Relaxed structures: Fm-3m PbTe(111) on F-43m InP(111)A

6 cells of PbTe(111) on 8 of InP(111)A, with [1-21] along [10-1]; the film is strained by +4.4% and +4.4% in the plane and −5.5% along its normal. The learned potential PET-MAD placed the film on the substrate, for up to three pairs of terminations. DFT then relaxed up to 6 Å on each side of the interface, with the rest of the substrate held and the rest of the film rigid, and the same atoms of each slab alone.

The interface (56 In, 56 P, 36 Pb and 36 Te atoms), relaxed in r2SCAN+rVV10:
184
Lattice="8.3241 0 0 0 14.4177 0 0 0 57.6" pbc="T T F"
In 2.091 1.187 6.538
In 6.253 8.396 6.538
P 2.079 6.005 7.617
P 6.241 13.214 7.617
P 0.12 2.329 7.825
P 4.055 2.339 7.833
P 6.247 6.134 7.837
P 4.282 9.538 7.825
P 8.217 9.548 7.833
P 2.084 13.343 7.837
In 6.249 3.601 8.35
In 2.087 10.81 8.35
In 2.083 3.769 8.76
In 0.148 7.127 8.764
In 4.015 7.119 8.761
In 6.245 10.978 8.76
In 4.31 14.336 8.764
In 8.177 14.328 8.761
P 6.243 3.603 11.044
P 2.081 10.812 11.044
P 2.084 3.61 11.289
P 0.004 7.207 11.29
P 4.159 7.205 11.288
P 6.246 10.818 11.289
P 4.166 14.416 11.29
P 8.321 14.414 11.288
In 2.081 1.202 12.058
In 6.243 1.202 12.058
In 0 4.806 12.058
In 4.162 4.806 12.058
In 2.081 8.41 12.058
In 6.243 8.41 12.058
In 0 12.015 12.058
In 4.162 12.015 12.058
P 2.081 1.202 14.607
P 6.243 1.202 14.607
P 0 4.806 14.607
P 4.162 4.806 14.607
P 2.081 8.41 14.607
P 6.243 8.41 14.607
P 0 12.015 14.607
P 4.162 12.015 14.607
In 0 2.403 15.456
In 4.162 2.403 15.456
In 2.081 6.007 15.456
In 6.243 6.007 15.456
In 0 9.612 15.456
In 4.162 9.612 15.456
In 2.081 13.216 15.456
In 6.243 13.216 15.456
P 0 2.403 18.005
P 4.162 2.403 18.005
P 2.081 6.007 18.005
P 6.243 6.007 18.005
P 0 9.612 18.005
P 4.162 9.612 18.005
P 2.081 13.216 18.005
P 6.243 13.216 18.005
In 0 0 18.855
In 4.162 0 18.855
In 2.081 3.604 18.855
In 6.243 3.604 18.855
In 0 7.209 18.855
In 4.162 7.209 18.855
In 2.081 10.813 18.855
In 6.243 10.813 18.855
P 0 0 21.403
P 4.162 0 21.403
P 2.081 3.604 21.403
P 6.243 3.604 21.403
P 0 7.209 21.403
P 4.162 7.209 21.403
P 2.081 10.813 21.403
P 6.243 10.813 21.403
In 2.081 1.202 22.253
In 6.243 1.202 22.253
In 0 4.806 22.253
In 4.162 4.806 22.253
In 2.081 8.41 22.253
In 6.243 8.41 22.253
In 0 12.015 22.253
In 4.162 12.015 22.253
P 2.108 1.162 24.793
P 6.26 1.237 24.789
P 0 4.815 24.804
P 4.13 4.801 24.798
P 6.269 8.372 24.805
P 2.1 8.463 24.8
P 4.154 12.023 24.809
P 8.267 12.018 24.798
In 0.05 2.396 25.617
In 2.072 6.061 25.624
In 4.22 9.613 25.646
In 4.165 2.396 25.651
In 6.213 5.965 25.677
In 8.319 9.623 25.662
In 2.034 13.174 25.661
In 6.213 13.269 25.666
P 0.114 2.318 28.148
P 4.164 2.388 28.206
P 6.13 5.943 28.235
P 2.094 6.133 28.164
P 4.295 9.585 28.202
P 8.319 9.612 28.223
P 1.94 13.162 28.209
P 6.237 13.357 28.207
In 6.352 3.491 28.921
In 2.088 3.707 28.887
In 2.17 10.742 28.928
In 8.235 7.164 28.959
In 6.293 10.961 29.015
In 4.034 14.366 28.979
Pb 4.119 7.263 29.594
Pb 8.31 0.019 29.695
Te 6.736 2.767 31.713
Te 2.478 4.151 31.655
Te 7.78 7.32 31.734
Te 6.795 11.811 31.706
Te 3.061 14.376 31.688
Te 2.535 10.158 31.764
Pb 5.307 5.415 32.222
Pb 4.232 12.165 33.436
Pb 4.094 2.161 33.468
Pb 3.767 7.941 33.494
Pb 8.277 9.845 33.476
Pb 0.047 0.013 33.577
Pb 0.235 4.828 33.576
Te 5.524 4.949 35.316
Te 1.351 12.223 35.346
Te 5.739 0.036 35.359
Te 1.343 2.313 35.355
Te 1.479 7.273 35.381
Te 5.489 9.597 35.36
Pb 2.784 0.072 37.119
Pb 6.946 2.475 37.119
Pb 2.784 4.878 37.119
Pb 6.946 7.281 37.119
Pb 2.784 9.684 37.119
Pb 6.946 12.087 37.119
Te 0.009 0.072 38.895
Te 4.171 2.475 38.895
Te 0.009 4.878 38.895
Te 4.171 7.281 38.895
Te 0.009 9.684 38.895
Te 4.171 12.087 38.895
Pb 5.559 0.072 40.671
Pb 1.397 2.475 40.671
Pb 5.559 4.878 40.671
Pb 1.397 7.281 40.671
Pb 5.559 9.684 40.671
Pb 1.397 12.087 40.671
Te 2.784 0.072 42.447
Te 6.946 2.475 42.447
Te 2.784 4.878 42.447
Te 6.946 7.281 42.447
Te 2.784 9.684 42.447
Te 6.946 12.087 42.447
Pb 0.009 0.072 44.223
Pb 4.171 2.475 44.223
Pb 0.009 4.878 44.223
Pb 4.171 7.281 44.223
Pb 0.009 9.684 44.223
Pb 4.171 12.087 44.223
Te 5.559 0.072 45.999
Te 1.397 2.475 45.999
Te 5.559 4.878 45.999
Te 1.397 7.281 45.999
Te 5.559 9.684 45.999
Te 1.397 12.087 45.999
Pb 7.035 2.478 47.651
Pb 7.035 7.284 47.651
Pb 7.035 12.09 47.651
Pb 2.863 0.072 47.942
Pb 2.863 4.878 47.942
Pb 2.863 9.683 47.942
Te 0.117 0.071 49.636
Te 4.042 2.472 49.63
Te 0.117 4.877 49.636
Te 4.042 7.278 49.63
Te 0.117 9.683 49.636
Te 4.042 12.084 49.63
Pb 1.469 2.476 51.064
Pb 1.469 7.282 51.064
Pb 1.469 12.088 51.064

The strained slab of Fm-3m PbTe(111) alone (36 Pb and 36 Te atoms), relaxed in r2SCAN+rVV10:
72
Lattice="8.3241 0 0 0 14.4177 0 0 0 34.56" pbc="T T F"
Pb 5.472 0.076 6.974
Pb 5.472 4.882 6.974
Pb 5.472 9.688 6.974
Te 6.864 2.479 8.339
Te 6.864 7.285 8.339
Te 6.864 12.091 8.339
Te 2.901 0.077 8.393
Te 2.901 4.883 8.393
Te 2.901 9.689 8.393
Pb 4.117 2.48 10.055
Pb 4.117 7.286 10.055
Pb 4.117 12.091 10.055
Pb 8.273 0.077 10.313
Pb 8.273 4.883 10.313
Pb 8.273 9.689 10.313
Te 1.354 2.479 11.941
Te 1.354 7.285 11.941
Te 1.354 12.091 11.941
Te 5.637 0.075 11.997
Te 5.637 4.881 11.997
Te 5.637 9.687 11.997
Pb 2.785 0.076 13.753
Pb 6.947 2.479 13.753
Pb 2.785 4.882 13.753
Pb 6.947 7.285 13.753
Pb 2.785 9.688 13.753
Pb 6.947 12.091 13.753
Te 0.01 0.076 15.53
Te 4.173 2.479 15.53
Te 0.01 4.882 15.53
Te 4.173 7.285 15.53
Te 0.01 9.688 15.53
Te 4.173 12.091 15.53
Pb 5.56 0.076 17.306
Pb 1.398 2.479 17.306
Pb 5.56 4.882 17.306
Pb 1.398 7.285 17.306
Pb 5.56 9.688 17.306
Pb 1.398 12.091 17.306
Te 2.785 0.076 19.082
Te 6.947 2.479 19.082
Te 2.785 4.882 19.082
Te 6.947 7.285 19.082
Te 2.785 9.688 19.082
Te 6.947 12.091 19.082
Pb 0.01 0.076 20.858
Pb 4.173 2.479 20.858
Pb 0.01 4.882 20.858
Pb 4.173 7.285 20.858
Pb 0.01 9.688 20.858
Pb 4.173 12.091 20.858
Te 5.56 0.076 22.634
Te 1.398 2.479 22.634
Te 5.56 4.882 22.634
Te 1.398 7.285 22.634
Te 5.56 9.688 22.634
Te 1.398 12.091 22.634
Pb 7.036 2.482 24.286
Pb 7.036 7.288 24.286
Pb 7.036 12.094 24.286
Pb 2.864 0.075 24.577
Pb 2.864 4.881 24.577
Pb 2.864 9.687 24.577
Te 0.119 0.075 26.271
Te 4.043 2.476 26.265
Te 0.119 4.881 26.271
Te 4.043 7.282 26.265
Te 0.119 9.687 26.271
Te 4.043 12.088 26.265
Pb 1.47 2.48 27.699
Pb 1.47 7.286 27.699
Pb 1.47 12.092 27.699

The interface (56 In, 56 P, 36 Pb and 36 Te atoms), relaxed in r2SCAN+rVV10:
184
Lattice="8.3241 0 0 0 14.4177 0 0 0 57.6" pbc="T T F"
P 4.209 2.432 6.63
P 8.28 2.431 6.627
P 6.242 5.951 6.626
P 0.047 9.64 6.63
P 4.118 9.639 6.627
P 2.08 13.16 6.626
In 0.385 0.223 7.728
In 3.786 0.215 7.72
In 2.081 3.165 7.726
In 6.245 3.604 7.703
In 4.547 7.432 7.728
In 7.949 7.424 7.72
In 6.243 10.374 7.726
In 2.083 10.813 7.703
P 2.083 3.626 10.237
P 0.02 7.197 10.236
P 4.144 7.197 10.238
P 6.245 10.835 10.237
P 4.182 14.406 10.236
P 8.306 14.406 10.238
P 6.245 3.603 10.264
P 2.083 10.812 10.264
In 2.082 1.201 11.103
In 6.243 1.217 11.088
In 4.178 4.798 11.087
In 8.311 4.798 11.087
In 2.081 8.426 11.088
In 6.244 8.41 11.103
In 0.016 12.007 11.087
In 4.149 12.007 11.087
P 2.081 1.202 13.643
P 6.243 1.202 13.643
P 0 4.806 13.643
P 4.162 4.806 13.643
P 2.081 8.41 13.643
P 6.243 8.41 13.643
P 0 12.015 13.643
P 4.162 12.015 13.643
In 0 2.403 14.493
In 4.162 2.403 14.493
In 2.081 6.007 14.493
In 6.243 6.007 14.493
In 0 9.612 14.493
In 4.162 9.612 14.493
In 2.081 13.216 14.493
In 6.243 13.216 14.493
P 0 2.403 17.041
P 4.162 2.403 17.041
P 2.081 6.007 17.041
P 6.243 6.007 17.041
P 0 9.612 17.041
P 4.162 9.612 17.041
P 2.081 13.216 17.041
P 6.243 13.216 17.041
In 0 0 17.891
In 4.162 0 17.891
In 2.081 3.604 17.891
In 6.243 3.604 17.891
In 0 7.209 17.891
In 4.162 7.209 17.891
In 2.081 10.813 17.891
In 6.243 10.813 17.891
P 0 0 20.44
P 4.162 0 20.44
P 2.081 3.604 20.44
P 6.243 3.604 20.44
P 0 7.209 20.44
P 4.162 7.209 20.44
P 2.081 10.813 20.44
P 6.243 10.813 20.44
In 2.081 1.202 21.289
In 6.243 1.202 21.289
In 0 4.806 21.289
In 4.162 4.806 21.289
In 2.081 8.41 21.289
In 6.243 8.41 21.289
In 0 12.015 21.289
In 4.162 12.015 21.289
P 2.081 1.202 23.838
P 6.243 1.202 23.838
P 0 4.806 23.838
P 4.162 4.806 23.838
P 2.081 8.41 23.838
P 6.243 8.41 23.838
P 0 12.015 23.838
P 4.162 12.015 23.838
In 2.085 6.019 24.637
In 0.005 2.403 24.686
In 4.168 2.398 24.687
In 6.244 6.012 24.681
In 0.003 9.613 24.699
In 2.082 13.22 24.676
In 6.248 13.207 24.687
In 4.159 9.618 24.758
P 0.068 2.448 27.246
P 4.283 2.39 27.248
P 2.196 6.087 27.165
P 6.282 6.051 27.228
P 0.045 9.646 27.244
P 6.307 13.174 27.238
P 2.071 13.288 27.197
P 4.1 9.732 27.349
In 2.2 3.656 27.956
In 0.078 7.228 27.993
In 4.22 14.354 28.017
In 8.308 0.037 28.141
In 6.34 3.661 28.101
In 4.266 7.327 28.142
In 6.276 10.778 28.172
In 2.001 10.959 28.309
Pb 2.145 1.621 30.52
Pb 2.735 5.18 30.537
P 4.572 7.168 30.742
P 0.055 14.365 30.69
Te 0.272 6.857 30.816
Te 4.171 13.827 30.848
Te 6.077 3.668 30.883
Te 6.902 10.456 30.923
Pb 1.236 11.847 31.031
Te 3.28 9.184 31.441
Pb 6.335 0.986 32.249
Te 2.594 3.367 32.892
Pb 8.195 4.722 33.056
Pb 0.802 8.856 33.264
Pb 4.962 10.982 33.319
Pb 4.705 6.177 33.605
Pb 0.769 13.431 33.892
Te 1.941 6.53 35.088
Te 6.12 8.635 35.063
Te 2.091 11.051 35.312
Te 6.319 13.37 35.274
Te 6.128 3.876 35.356
Te 2.012 1.272 35.512
Pb 7.584 1.407 37.063
Pb 3.422 3.81 37.063
Pb 7.584 6.213 37.063
Pb 3.422 8.616 37.063
Pb 7.584 11.019 37.063
Pb 3.422 13.422 37.063
Te 4.81 1.407 38.839
Te 0.648 3.81 38.839
Te 4.81 6.213 38.839
Te 0.648 8.616 38.839
Te 4.81 11.019 38.839
Te 0.648 13.422 38.839
Pb 2.035 1.407 40.615
Pb 6.197 3.81 40.615
Pb 2.035 6.213 40.615
Pb 6.197 8.616 40.615
Pb 2.035 11.019 40.615
Pb 6.197 13.422 40.615
Te 7.584 1.407 42.392
Te 3.422 3.81 42.392
Te 7.584 6.213 42.392
Te 3.422 8.616 42.392
Te 7.584 11.019 42.392
Te 3.422 13.422 42.392
Pb 4.81 1.407 44.168
Pb 0.648 3.81 44.168
Pb 4.81 6.213 44.168
Pb 0.648 8.616 44.168
Pb 4.81 11.019 44.168
Pb 0.648 13.422 44.168
Te 2.035 1.407 45.944
Te 6.197 3.81 45.944
Te 2.035 6.213 45.944
Te 6.197 8.616 45.944
Te 2.035 11.019 45.944
Te 6.197 13.422 45.944
Pb 3.511 3.813 47.595
Pb 3.511 8.619 47.595
Pb 3.511 13.425 47.595
Pb 7.663 1.407 47.887
Pb 7.663 6.213 47.887
Pb 7.663 11.019 47.887
Te 4.918 1.406 49.58
Te 0.518 3.808 49.574
Te 4.918 6.212 49.58
Te 0.518 8.614 49.574
Te 4.918 11.018 49.58
Te 0.518 13.419 49.574
Pb 6.27 3.811 51.009
Pb 6.27 8.617 51.009
Pb 6.27 13.423 51.009
